Relaxed point defects in SnS (Cmcm)

Each is one defect in a periodic cell, named by the atoms that it adds and removes. Nearby atoms may have rearranged, and its site needn't be the most stable one. Unless it was free, the lattice is the bulk crystal's, which may come from another functional.

One interstitial Cl atom (ClS24Sn24, charge +1), relaxed in HSE06:
49
Lattice="0 -11.5654 0 -6.0932 -5.7827 8.126 -6.0932 -5.7827 -8.126" pbc="T T T"
Sn -6.502 -16.362 -7.103
Cl -5.833 -13.89 -7.119
S -8.122 -15.733 -5.139
Sn -5.587 -7.1 -5.057
S -6.051 -9.561 -4.956
S -3.981 -4.035 -5.008
Sn -7.958 -13.093 -4.944
Sn -6.421 -16.023 -3.058
Sn -4.352 -10.157 -3.101
S -8.085 -19.23 -3.014
S -5.968 -13.489 -2.993
Sn -8.289 -10.232 -2.985
S -3.951 -7.622 -2.976
Sn -3.758 -12.86 -1.184
S -10.067 -9.822 -1.08
S -6.117 -9.774 -1.053
Sn -1.914 -7.337 -1.132
Sn -9.813 -18.82 -1.045
S -8.167 -15.539 -1.039
Sn -7.727 -13.009 -0.966
S -2.02 -9.988 -0.968
Sn -5.837 -7.224 -0.969
S -4.045 -3.941 -0.971
Sn -10.718 -16.044 0.999
Sn -6.521 -16.038 1.012
S -6.023 -13.51 1.018
S -10.045 -13.428 1.02
S -1.911 -13.182 0.994
Sn -8.417 -10.245 1.018
Sn -4.392 -10.217 1.02
S -8.051 -7.684 1.013
S -4.021 -7.679 1
S -1.106 -5.645 0.982
Sn -2.634 -3.898 1.008
Sn -7.751 -13.019 2.994
Sn -5.814 -7.215 3.006
S -4.035 -3.974 2.99
Sn -9.808 -18.82 3.081
S -8.162 -15.553 3.074
S -6.112 -9.763 3.083
Sn -3.813 -12.898 3.236
S -5.964 -13.474 5.02
Sn -8.307 -10.231 5.037
S -8.071 -7.664 5.037
S -3.928 -7.628 4.984
Sn -6.405 -16.014 5.082
Sn -4.346 -10.161 5.115
S -6.034 -9.533 6.963
Sn -5.552 -7.076 7.082

One interstitial Cl atom (ClS24Sn24, atomic moments summing to 0.7 μB), relaxed in HSE06:
49
Lattice="0 -11.5654 0 -6.0932 -5.7827 8.126 -6.0932 -5.7827 -8.126" pbc="T T T"
Sn -6.364 -15.906 -7.171
S -5.933 -13.364 -7.071
S -6.151 -9.575 -5.51
Sn -5.6 -6.958 -5.231
S -8.084 -15.483 -5.084
Sn -7.772 -12.953 -5.103
Sn -3.806 -13.168 -5.045
S -4.079 -4.232 -5.018
S -6.037 -13.388 -3.053
Cl -3.518 -11.017 -3.076
Sn -8.717 -10.378 -3.054
Sn -5.578 -9.729 -3.054
S -7.946 -7.86 -3.051
Sn -6.318 -15.933 -3.05
S -4.132 -7.626 -3.049
Sn -2.319 -4.588 -3.049
Sn -3.786 -13.148 -1.055
S -4.076 -4.206 -1.083
Sn -9.646 -18.774 -1.031
S -8.085 -15.478 -1.012
Sn -7.764 -12.951 -0.998
S -10.194 -9.732 -0.987
Sn -1.507 -7.086 -0.986
S -1.973 -9.562 -0.895
Sn -5.609 -6.967 -0.865
S -6.152 -9.58 -0.59
Sn -10.317 -15.963 0.947
S -10.04 -13.382 0.912
S -1.981 -13.437 0.934
S -5.918 -13.359 0.952
Sn -8.382 -10.203 0.994
Sn -2.293 -4.429 1.029
S -8.081 -19.206 1.092
Sn -6.366 -15.902 1.059
Sn -4.217 -10.182 1.074
S -3.943 -7.603 1.106
S -8.064 -15.304 2.907
Sn -7.563 -12.836 3.01
S -4.105 -3.937 3.013
Sn -3.536 -12.982 3.059
S -6.004 -9.79 3.062
Sn -5.817 -7.223 3.084
Sn -6.613 -15.928 5.06
S -5.948 -13.416 5.079
Sn -4.271 -10.156 5.077
S -8.029 -7.868 5.058
S -3.998 -7.572 5.072
S -6.013 -9.782 7.087
Sn -5.801 -7.218 7.075

One interstitial Cl atom (ClS24Sn24, charge -1), relaxed in HSE06:
49
Lattice="0 -11.5654 0 -6.0932 -5.7827 8.126 -6.0932 -5.7827 -8.126" pbc="T T T"
Sn -6.452 -16.006 -7.2
S -6.072 -13.464 -7.097
S -8.18 -15.511 -5.125
Sn -7.879 -12.975 -5.077
S -6.208 -9.795 -5.137
Sn -5.751 -7.204 -5.056
Sn -3.919 -13.499 -5.004
S -4.201 -4.574 -4.989
Sn -6.433 -15.966 -3.051
Sn -8.516 -10.167 -3.086
S -8.09 -19.221 -3.01
S -6.161 -13.408 -3.019
S -4.156 -7.781 -2.974
Sn -2.542 -4.868 -2.981
Sn -4.85 -10.305 -2.834
Sn -3.648 -13.077 -1.167
Sn -7.866 -12.938 -1.056
S -2.041 -9.744 -1.104
S -4.166 -4.074 -1.056
Sn -9.881 -18.736 -1.027
S -10.2 -9.729 -0.995
Sn -1.718 -7.23 -0.961
Sn -5.781 -7.016 -1.007
S -8.158 -15.457 -0.92
S -6.374 -9.493 -0.724
S -5.774 -13.308 0.754
Sn -8.404 -10.175 0.908
S -1.973 -1.889 0.926
Sn -10.387 -15.921 1.028
S -10.239 -13.362 0.956
Sn -4.319 -10.062 0.995
S -4.042 -7.503 1.001
Sn -2.296 -4.42 1.036
Sn -6.426 -15.782 1.079
S -8.174 -19.208 1.263
S -7.959 -14.73 2.903
Sn -7.15 -12.411 2.914
S -4.052 -15.409 3.022
Sn -3.577 -12.895 3.021
S -5.911 -9.694 3.019
Sn -5.978 -7.164 3.056
Cl -8.817 -17.093 4.088
Sn -6.481 -15.731 4.892
S -8.042 -8.236 4.98
Sn -4.284 -10.118 5.077
S -3.99 -7.578 5.124
S -5.876 -13.2 5.229
Sn -5.85 -7.227 7.1
S -6.033 -9.79 7.167
